Relaxed point defects in Pd3Ga (P63/mmc)

Each is one defect in a periodic cell, named by the atoms that it adds and removes. Nearby atoms may have rearranged, and its site needn't be the most stable one. Unless it was free, the lattice is the bulk crystal's, which may come from another functional.

One Pd vacancy (Ga12Pd35), relaxed in r2SCAN:
47
Lattice="0 -9.6249 0 -8.3354 4.8125 0 13.8924 -24.0623 -8.7874" pbc="T T T"
Pd 5.487 -20.824 -7.852
Ga 11.255 -25.53 -7.756
Pd 9.772 -23.199 -7.838
Pd 4.23 -18.365 -7.811
Pd 6.956 -27.539 -7.712
Pd 9.715 -27.539 -7.666
Ga 8.335 -20.836 -7.689
Ga 5.416 -25.53 -7.622
Pd 4.105 -23.177 -7.567
Pd 6.898 -23.199 -7.54
Pd 11.183 -20.824 -7.526
Pd 1.377 -20.213 -5.793
Pd 6.918 -20.03 -5.702
Pd 7.069 -15.584 -5.71
Pd 1.355 -15.057 -5.572
Pd 8.518 -22.379 -5.542
Ga 5.504 -22.347 -5.513
Pd 4.114 -20.055 -5.52
Ga 2.766 -17.73 -5.534
Ga 8.391 -17.703 -5.456
Pd 5.33 -17.633 -5.446
Pd 4.327 -15.091 -5.33
Pd 2.837 -12.793 -5.144
Pd -1.438 -8.998 -3.663
Pd 1.463 -9.067 -3.474
Pd -1.393 -13.721 -3.43
Ga -0.065 -6.42 -3.445
Pd 2.683 -16.215 -3.337
Pd 0.096 -11.402 -3.254
Ga -2.778 -11.309 -3.295
Pd -2.778 -6.553 -3.295
Pd 4.171 -8.908 -3.161
Pd 1.315 -13.879 -3.117
Ga 2.844 -11.232 -3.146
Pd 4.217 -13.811 -2.927
Pd -0.059 -7.98 -1.446
Pd -1.549 -10.279 -1.261
Ga -2.726 -7.909 -1.078
Pd -1.336 -5.618 -1.071
Ga -5.612 -3.266 -1.135
Ga 0.012 -3.292 -1.057
Pd -2.551 -3.196 -1.145
Pd 1.424 -10.245 -1.019
Pd -5.739 -7.942 -1.049
Pd -4.139 -5.592 -0.889
Pd -4.291 -1.146 -0.88
Pd -6.934 -0.963 -0.798
